Relaxed structures from a DFT study of these cases:
- the reaction Hf* + F* + HNMe2(g) → Hf(NMe2)* + HF(g) at a top Hf atom (originally bonded to 6 F) on amorphous HfF4
- the reaction Hf(NMe2)* + 3 F* → Hf vacancy + HfF3(NMe2)(g) at a top Hf atom (originally bonded to 6 F) on amorphous HfF4
- the reaction Hf* + 4 F* → Hf vacancy + HfF4(g) at a top Hf atom (originally bonded to 6 F) on amorphous HfF4
- the reaction Hf* + 4 F* + HNMe2(g) → Hf vacancy + HfF3(NMe2)(g) + HF(g) at a top Hf atom (originally bonded to 6 F) on amorphous HfF4
- the reaction Hf* + F* + Ga(NMe2)3(g) → Hf(NMe2)* + GaF(NMe2)2(g) at a top Hf atom (originally bonded to 6 F) on amorphous HfF4
- the reaction Hf* + 4 F* + Ga(NMe2)3(g) → Hf vacancy + HfF3(NMe2)(g) + GaF(NMe2)2(g) at a top Hf atom (originally bonded to 6 F) on amorphous HfF4
- a top Hf atom (originally bonded to 6 F) carrying 1 NMe2 (the surface has 1 F fewer) on amorphous HfF4

They can include metastable forms and reference structures, such as a clean host or a free molecule. Learned potentials proposed many of the starting structures, and made any amorphous part.

A slab (C2F83H6Hf21N), relaxed in r2SCAN+rVV10 with the first 41 atoms held:
113
Lattice="11.8 0 0 0 11.8 0 0 0 30" pbc="T T F"
F 5.717 9.584 6
F 1.492 7.548 6.907
F 9.397 2.659 7.144
F 1.214 11.111 7.293
F 5.964 4.958 7.647
F 2.848 3.16 7.697
F 9.274 11.02 7.718
F 5.382 11.571 7.737
F 3.58 6.214 7.822
F 3.494 8.928 7.803
Hf 5.394 9.531 7.841
F 5.854 7.575 8.051
F 11.416 1.073 8.326
F 5.754 2.096 8.572
F 0.294 3.442 8.555
F 7.288 9.639 8.612
F 8.407 6.707 8.658
Hf 2.073 7.484 8.687
Hf 10.201 2.698 8.822
F 10.072 4.825 8.817
F 11.653 7.276 8.796
F 3.118 0.094 8.944
F 1.584 5.478 9.087
Hf 5.205 5.897 9.073
Hf 1.021 11.507 9.11
F 1.482 9.423 9.271
Hf 2.189 3.504 9.42
Hf 8.826 10.73 9.517
Hf 5.036 0.693 9.615
F 9.318 0.978 9.594
F 9.474 8.8 9.646
Hf 9.971 6.732 9.745
F 4.931 10.3 9.732
F 11.016 10.793 9.744
F 8.427 3.249 9.844
F 3.878 7.447 9.807
F 1.375 1.622 9.867
F 7.02 11.754 9.894
F 3.743 4.77 10.005
F 3.712 2.307 10.123
F 6.196 4.356 10.172
F 6.276 6.842 10.546
F 10.863 2.775 10.872
F 1.656 7.319 10.857
F 10.909 5.334 10.996
F 1.723 11.218 11.129
F 6.017 1.923 11.17
F 11.092 7.792 11.212
F 1.292 3.82 11.307
F 8.693 6.656 11.352
F 4.154 0.233 11.477
Hf 7.342 3.397 11.535
F 7.395 8.9 11.575
F 9.021 11.037 11.596
F 8.405 1.645 12.02
F 11.284 0.407 12.094
F 9.144 4.081 12.201
F 6.878 5.167 12.38
Hf 11.325 3.991 12.487
Hf 6.989 7.268 12.517
F 2.319 9.223 12.484
Hf 0.788 7.785 12.619
F 4.951 7.168 12.662
F 0.588 5.73 12.847
F 11.609 9.616 12.791
Hf 2.886 11.145 12.788
F 4.643 10.093 12.876
F 2.379 1.364 13.029
Hf 9.68 0.479 13.11
F 4.165 4.447 13.275
F 10.513 2.373 13.45
F 6.788 2.95 13.5
F 2.515 6.92 13.509
F 10.831 7.441 13.607
F 1.108 3.383 13.746
F 4.614 1.487 13.805
F 8.446 6.921 13.933
F 6.682 8.784 13.974
F 9.488 10.414 14.022
F 6.554 11.527 13.966
F 1.289 11.072 14.069
F 10.429 4.833 14.177
Hf 3.082 2.894 14.305
F 6.118 6.18 14.475
Hf 4.146 6.261 14.513
F 8.372 1.215 14.617
F 0.977 8.54 14.656
F 10.937 0.267 14.771
F 3.585 11.009 14.79
F 4.234 8.382 14.868
Hf 11.417 10.049 14.891
Hf 5.414 10.067 14.905
Hf 6.373 1.649 15.036
F 2.79 4.737 15.167
Hf 10.024 6.514 15.344
F 4.902 3.104 15.444
F 10.202 8.582 15.739
F 2.498 1.958 15.811
F 5.529 0.127 16.072
F 11.748 6.209 16.072
F 4.272 6.349 16.391
H 7.157 7.154 16.52
F 6.157 9.444 16.524
F 7.11 2.359 16.611
F 0.215 10.419 16.63
N 8.828 5.904 16.804
H 6.774 5.541 17.139
C 7.5 6.36 17.182
H 10.323 4.536 17.425
H 8.656 4.006 17.71
C 9.325 4.872 17.716
H 7.509 6.752 18.205
H 9.385 5.258 18.739

A slab (C2F83H6Hf21N), relaxed in r2SCAN+rVV10 with the first 41 atoms held:
113
Lattice="11.8 0 0 0 11.8 0 0 0 30" pbc="T T F"
F 5.717 9.584 6
F 1.492 7.548 6.907
F 9.397 2.659 7.144
F 1.214 11.111 7.293
F 5.964 4.958 7.647
F 2.848 3.16 7.697
F 9.274 11.02 7.718
F 5.382 11.571 7.737
F 3.58 6.214 7.822
F 3.494 8.928 7.803
Hf 5.394 9.531 7.841
F 5.854 7.575 8.051
F 11.416 1.073 8.326
F 5.754 2.096 8.572
F 0.294 3.442 8.555
F 7.288 9.639 8.612
F 8.407 6.707 8.658
Hf 2.073 7.484 8.687
Hf 10.201 2.698 8.822
F 10.072 4.825 8.817
F 11.653 7.276 8.796
F 3.118 0.094 8.944
F 1.584 5.478 9.087
Hf 5.205 5.897 9.073
Hf 1.021 11.507 9.11
F 1.482 9.423 9.271
Hf 2.189 3.504 9.42
Hf 8.826 10.73 9.517
Hf 5.036 0.693 9.615
F 9.318 0.978 9.594
F 9.474 8.8 9.646
Hf 9.971 6.732 9.745
F 4.931 10.3 9.732
F 11.016 10.793 9.744
F 8.427 3.249 9.844
F 3.878 7.447 9.807
F 1.375 1.622 9.867
F 7.02 11.754 9.894
F 3.743 4.77 10.005
F 3.712 2.307 10.123
F 6.196 4.356 10.172
F 6.276 6.842 10.546
F 10.863 2.775 10.872
F 1.656 7.319 10.858
F 10.91 5.334 10.996
F 1.724 11.218 11.128
F 6.018 1.924 11.17
F 11.092 7.792 11.211
F 1.292 3.82 11.308
F 8.694 6.656 11.352
F 4.154 0.233 11.478
Hf 7.342 3.397 11.535
F 7.395 8.899 11.574
F 9.021 11.037 11.596
F 8.405 1.645 12.02
F 11.284 0.407 12.094
F 9.144 4.082 12.2
F 6.878 5.168 12.38
Hf 11.325 3.991 12.487
Hf 6.99 7.268 12.517
F 2.318 9.223 12.484
Hf 0.788 7.785 12.619
F 4.953 7.167 12.663
F 0.587 5.73 12.848
F 11.609 9.616 12.79
Hf 2.886 11.145 12.788
F 4.642 10.092 12.876
F 2.379 1.363 13.03
Hf 9.68 0.479 13.11
F 4.164 4.447 13.276
F 10.512 2.373 13.45
F 6.789 2.95 13.501
F 2.515 6.92 13.51
F 10.83 7.441 13.606
F 1.108 3.383 13.746
F 4.614 1.489 13.805
F 8.445 6.921 13.934
F 6.682 8.784 13.973
F 9.488 10.414 14.023
F 6.552 11.528 13.965
F 1.289 11.071 14.07
F 10.428 4.832 14.178
Hf 3.081 2.895 14.305
F 6.117 6.178 14.479
Hf 4.145 6.262 14.514
F 8.372 1.212 14.617
F 0.976 8.54 14.656
F 10.938 0.268 14.77
F 3.585 11.01 14.79
F 4.234 8.382 14.869
Hf 11.417 10.05 14.892
Hf 5.415 10.068 14.905
Hf 6.373 1.65 15.036
F 2.789 4.738 15.167
Hf 10.025 6.514 15.344
F 4.901 3.104 15.446
F 10.202 8.582 15.739
F 2.496 1.959 15.812
F 5.531 0.127 16.073
F 11.751 6.208 16.069
F 4.269 6.35 16.393
H 7.157 7.159 16.535
F 6.159 9.444 16.523
F 7.113 2.363 16.609
F 0.212 10.419 16.631
N 8.83 5.907 16.806
H 6.776 5.541 17.142
C 7.502 6.36 17.189
H 10.332 4.544 17.421
H 8.669 4.009 17.715
C 9.334 4.878 17.716
H 7.513 6.745 18.215
H 9.4 5.267 18.739

A slab (C2F83H6Hf21N), relaxed in r2SCAN+rVV10 with the first 41 atoms held:
113
Lattice="11.8 0 0 0 11.8 0 0 0 30" pbc="T T F"
F 5.717 9.584 6
F 1.492 7.548 6.907
F 9.397 2.659 7.144
F 1.214 11.111 7.293
F 5.964 4.958 7.647
F 2.848 3.16 7.697
F 9.274 11.02 7.718
F 5.382 11.571 7.737
F 3.58 6.214 7.822
F 3.494 8.928 7.803
Hf 5.394 9.531 7.841
F 5.854 7.575 8.051
F 11.416 1.073 8.326
F 5.754 2.096 8.572
F 0.294 3.442 8.555
F 7.288 9.639 8.612
F 8.407 6.707 8.658
Hf 2.073 7.484 8.687
Hf 10.201 2.698 8.822
F 10.072 4.825 8.817
F 11.653 7.276 8.796
F 3.118 0.094 8.944
F 1.584 5.478 9.087
Hf 5.205 5.897 9.073
Hf 1.021 11.507 9.11
F 1.482 9.423 9.271
Hf 2.189 3.504 9.42
Hf 8.826 10.73 9.517
Hf 5.036 0.693 9.615
F 9.318 0.978 9.594
F 9.474 8.8 9.646
Hf 9.971 6.732 9.745
F 4.931 10.3 9.732
F 11.016 10.793 9.744
F 8.427 3.249 9.844
F 3.878 7.447 9.807
F 1.375 1.622 9.867
F 7.02 11.754 9.894
F 3.743 4.77 10.005
F 3.712 2.307 10.123
F 6.196 4.356 10.172
F 6.253 6.867 10.537
F 10.858 2.755 10.877
F 1.649 7.328 10.858
F 10.91 5.321 10.995
F 1.71 11.209 11.128
F 6.028 1.942 11.167
F 11.078 7.758 11.241
F 1.293 3.78 11.305
F 8.691 6.651 11.33
F 7.424 8.957 11.431
F 4.137 0.234 11.477
Hf 7.341 3.428 11.557
F 9.018 11.058 11.599
F 8.406 1.671 12.03
F 11.286 0.371 12.141
F 9.152 4.097 12.222
F 6.882 5.217 12.409
Hf 7.025 7.354 12.431
Hf 11.34 3.973 12.479
F 2.279 9.217 12.497
Hf 0.793 7.739 12.64
F 0.662 5.682 12.802
F 5.067 7.074 12.84
F 11.539 9.531 12.831
Hf 2.872 11.135 12.79
F 4.626 10.083 12.855
Hf 9.661 0.489 13.124
F 2.348 1.331 13.055
F 4.048 4.429 13.315
F 10.519 2.367 13.455
F 6.768 2.968 13.506
F 2.538 6.929 13.518
F 10.864 7.265 13.655
F 4.598 1.486 13.805
F 1.105 3.37 13.757
F 8.365 6.995 13.875
F 6.7 8.86 13.858
F 6.551 11.567 13.936
F 9.454 10.423 14.035
F 1.257 11.023 14.074
F 10.51 4.819 14.196
Hf 3.067 2.862 14.33
F 8.373 1.238 14.626
Hf 4.092 6.241 14.669
F 0.936 8.502 14.682
F 10.919 0.257 14.797
F 3.578 10.998 14.776
F 5.949 5.866 14.876
F 4.306 8.393 14.889
Hf 11.38 10.041 14.894
Hf 5.439 10.085 14.88
Hf 6.368 1.666 15.052
F 2.77 4.675 15.28
Hf 9.959 6.447 15.365
F 4.871 3.063 15.486
F 10.157 8.522 15.685
F 2.443 1.935 15.836
F 5.514 0.119 16.053
F 8.51 5.536 16.169
F 6.314 9.471 16.431
F 3.799 6.572 16.506
F 7.104 2.303 16.648
H 10.62 4.129 16.68
N 11.361 6.127 16.726
F 0.15 10.349 16.658
H 0.556 4.278 16.991
C 11.378 4.734 17.186
H 0.472 7.974 17.165
H 1.554 6.574 17.259
C 0.536 6.926 17.449
H 11.174 4.682 18.26
H 0.353 6.856 18.527

A slab (C2F83H6Hf21N), relaxed in r2SCAN+rVV10 with the first 41 atoms held:
113
Lattice="11.8 0 0 0 11.8 0 0 0 30" pbc="T T F"
F 5.717 9.584 6
F 1.492 7.548 6.907
F 9.397 2.659 7.144
F 1.214 11.111 7.293
F 5.964 4.958 7.647
F 2.848 3.16 7.697
F 9.274 11.02 7.718
F 5.382 11.571 7.737
F 3.58 6.214 7.822
F 3.494 8.928 7.803
Hf 5.394 9.531 7.841
F 5.854 7.575 8.051
F 11.416 1.073 8.326
F 5.754 2.096 8.572
F 0.294 3.442 8.555
F 7.288 9.639 8.612
F 8.407 6.707 8.658
Hf 2.073 7.484 8.687
Hf 10.201 2.698 8.822
F 10.072 4.825 8.817
F 11.653 7.276 8.796
F 3.118 0.094 8.944
F 1.584 5.478 9.087
Hf 5.205 5.897 9.073
Hf 1.021 11.507 9.11
F 1.482 9.423 9.271
Hf 2.189 3.504 9.42
Hf 8.826 10.73 9.517
Hf 5.036 0.693 9.615
F 9.318 0.978 9.594
F 9.474 8.8 9.646
Hf 9.971 6.732 9.745
F 4.931 10.3 9.732
F 11.016 10.793 9.744
F 8.427 3.249 9.844
F 3.878 7.447 9.807
F 1.375 1.622 9.867
F 7.02 11.754 9.894
F 3.743 4.77 10.005
F 3.712 2.307 10.123
F 6.196 4.356 10.172
F 6.269 6.849 10.533
F 10.862 2.756 10.875
F 1.659 7.335 10.859
F 10.912 5.317 10.99
F 1.709 11.218 11.13
F 6.025 1.935 11.171
F 1.303 3.773 11.309
F 8.678 6.642 11.321
F 11.08 7.752 11.255
F 4.135 0.247 11.477
Hf 7.345 3.416 11.544
F 7.397 8.923 11.505
F 9.018 11.051 11.6
F 8.408 1.66 12.026
F 11.287 0.372 12.136
F 9.154 4.087 12.219
F 6.88 5.193 12.386
Hf 11.343 3.981 12.476
Hf 6.987 7.311 12.489
F 2.293 9.23 12.498
Hf 0.808 7.758 12.635
F 4.943 7.18 12.659
F 0.675 5.691 12.775
F 11.546 9.542 12.83
Hf 2.869 11.158 12.791
F 4.621 10.116 12.871
Hf 9.666 0.489 13.122
F 2.372 1.366 13.062
F 4.184 4.47 13.3
F 10.53 2.37 13.451
F 6.792 2.97 13.508
F 2.525 6.935 13.561
F 10.932 7.276 13.695
F 4.613 1.522 13.813
F 1.121 3.392 13.761
F 8.478 7.091 13.827
F 6.658 8.858 13.905
F 9.463 10.427 14.038
F 6.551 11.57 13.964
F 1.249 11.061 14.061
F 10.507 4.837 14.183
Hf 3.093 2.916 14.319
Hf 4.188 6.287 14.528
F 6.156 6.269 14.491
F 8.379 1.242 14.628
F 0.972 8.552 14.682
F 10.917 0.268 14.802
F 3.562 11.028 14.786
F 4.243 8.409 14.877
Hf 5.413 10.101 14.897
Hf 11.391 10.055 14.896
Hf 6.38 1.679 15.057
F 2.796 4.761 15.181
Hf 9.962 6.467 15.359
F 4.908 3.128 15.466
F 10.18 8.536 15.703
F 2.49 2.01 15.839
F 5.504 0.149 16.064
F 8.483 5.568 16.129
F 4.251 6.381 16.409
F 6.21 9.474 16.484
F 7.113 2.325 16.652
H 10.569 4.144 16.696
N 11.378 6.114 16.706
F 0.166 10.369 16.659
H 0.525 4.231 16.902
H 1.617 6.503 17.095
H 0.562 7.931 17.108
C 11.377 4.72 17.157
C 0.622 6.876 17.366
H 11.237 4.665 18.242
H 0.523 6.789 18.454
